Relaxed point defects in Ta2C (Pbcn)

Each is one defect in a periodic cell, named by the atoms that it adds and removes. Nearby atoms may have rearranged, and its site needn't be the most stable one. Unless it was free, the lattice is the bulk crystal's, which may come from another functional.

One Ta vacancy (C16Ta31), relaxed in r2SCAN:
47
Lattice="-4.9113 6.2505 5.3867 -4.9113 6.2505 -5.3867 -4.9113 -6.2505 -5.3867" pbc="T T T"
Ta -8.623 -0.743 -7.72
Ta -8.598 2.355 -7.682
C -7.372 0.747 -6.752
C -9.839 3.88 -6.72
Ta -6.151 -3.909 -5.775
Ta -6.107 -0.767 -5.803
Ta -11.089 2.375 -5.795
Ta -6.163 2.386 -5.825
Ta -11.072 5.541 -5.78
Ta -6.205 5.452 -5.826
Ta -8.619 0.758 -4.973
Ta -8.577 3.878 -4.965
C -4.903 -3.93 -4.051
C -4.898 2.395 -4.058
C -7.375 -0.743 -4.04
C -9.812 2.368 -4.034
C -12.248 5.507 -4.009
C -7.39 5.512 -4.032
Ta -6.071 0.766 -3.166
Ta -6.197 -2.334 -3.086
Ta -11.057 3.844 -3.07
Ta -6.152 3.909 -3.122
Ta -11.014 6.994 -3.114
Ta -6.11 7.029 -3.117
Ta -3.734 -0.763 -2.287
Ta -8.539 2.347 -2.253
Ta -3.639 2.379 -2.282
Ta -8.629 5.491 -2.276
Ta -8.571 8.637 -2.264
Ta -8.579 -0.7 -2.249
C -7.345 0.796 -1.352
C -2.479 0.751 -1.351
C -4.897 3.885 -1.355
C -7.379 7.002 -1.352
C -9.796 3.844 -1.316
C -9.8 10.2 -1.326
Ta -6.163 2.351 -0.436
Ta -6.1 5.5 -0.419
Ta -3.725 0.761 0.414
Ta -3.647 3.882 0.404
Ta -8.629 7 0.403
Ta -8.533 10.163 0.446
Ta -8.57 3.838 0.454
C -4.899 2.392 1.348
C -7.37 5.496 1.334
Ta -6.174 3.881 2.268
Ta -6.103 7.007 2.289
